Relaxed structures: Si0.90625Sn0.09375/Si0.53125Ge0.46875 on Si0.5Ge0.5(001)

Each layer is strained to the substrate's lattice, and an alloy is one quasirandom cell.

A superlattice of the two layers (Ge21Si72Sn3), relaxed in r2SCAN:
96
Lattice="7.8362 0 0 0 7.8362 0 0 0 33.1189" pbc="T T T"
Si 3.932 0.017 0.722
Si -0.001 3.934 0.739
Si 3.921 3.894 0.742
Si 7.825 7.814 0.72
Si 1.963 0.002 2.023
Si 1.963 3.908 2.077
Si 5.876 3.917 2.097
Si 5.875 7.829 2.094
Si 1.965 1.923 3.397
Si 5.873 1.954 3.448
Si 1.965 5.903 3.368
Si 5.872 5.873 3.462
Si 0.027 1.931 4.746
Si 3.892 1.931 4.792
Si 0.052 5.892 4.752
Si 3.865 5.891 4.767
Si 0.141 3.901 6.03
Si 0.029 0.004 6.133
Si 3.773 3.925 6.078
Si 3.894 7.812 6.179
Sn 5.897 3.998 7.455
Si 5.904 7.76 7.455
Si 1.936 0.016 7.562
Si 1.93 3.894 7.552
Si 1.845 5.875 8.862
Si 1.948 1.955 8.984
Si 6.009 6.003 8.963
Sn 5.869 1.851 9.094
Si 0.037 5.908 10.379
Sn 3.9 5.901 10.372
Si 0.137 1.949 10.494
Si 3.766 1.943 10.502
Si 0.025 3.944 11.773
Si 0.055 7.826 11.813
Si 3.866 0.091 11.914
Si 3.893 3.834 11.87
Si 5.893 3.9 13.147
Si 5.895 0.025 13.151
Si 1.941 3.932 13.192
Si 1.94 7.831 13.244
Si 1.937 1.973 14.545
Si 5.897 1.963 14.53
Si 5.872 5.879 14.49
Si 1.96 5.87 14.555
Si 3.917 1.964 15.876
Si 7.834 1.967 15.88
Si 3.926 5.877 15.879
Si 7.824 5.874 15.855
Ge 0.016 0 17.246
Si 3.902 -0.001 17.229
Si 3.905 3.923 17.225
Ge 0.013 3.923 17.255
Si 1.995 3.923 18.618
Si 1.989 7.833 18.624
Ge 5.845 0 18.654
Ge 5.838 3.92 18.652
Si 1.997 1.964 19.961
Si 5.841 1.963 20.035
Si 1.954 5.874 19.968
Si 5.883 5.875 20.037
Ge 0.019 1.986 21.349
Si 0.018 5.852 21.341
Si 3.899 1.961 21.379
Ge 3.9 5.878 21.394
Si 0.032 3.949 22.744
Ge 0.033 7.805 22.745
Si 3.885 0.032 22.751
Si 3.887 3.888 22.75
Si 1.988 0.001 24.134
Ge 5.846 0.002 24.135
Si 1.963 3.918 24.111
Ge 5.874 3.918 24.112
Ge 1.94 1.964 25.513
Ge 2.003 5.873 25.511
Ge 5.896 1.964 25.576
Ge 5.833 5.872 25.575
Si 0.02 1.958 26.938
Ge 0.019 5.877 26.936
Ge 3.897 1.964 26.991
Si 3.896 5.871 26.988
Ge 0.037 3.887 28.348
Ge 0.036 0.03 28.351
Si 3.883 3.947 28.359
Si 3.884 7.806 28.352
Ge 5.852 3.918 29.735
Ge 5.85 7.833 29.741
Si 1.984 3.917 29.758
Si 1.986 7.834 29.757
Si 1.999 1.958 31.102
Si 5.84 1.961 31.119
Si 1.938 5.875 31.102
Si 5.902 5.871 31.124
Si 3.923 1.96 32.492
Ge 7.834 1.96 32.465
Si 0.001 5.871 32.482
Ge 3.92 5.87 32.481
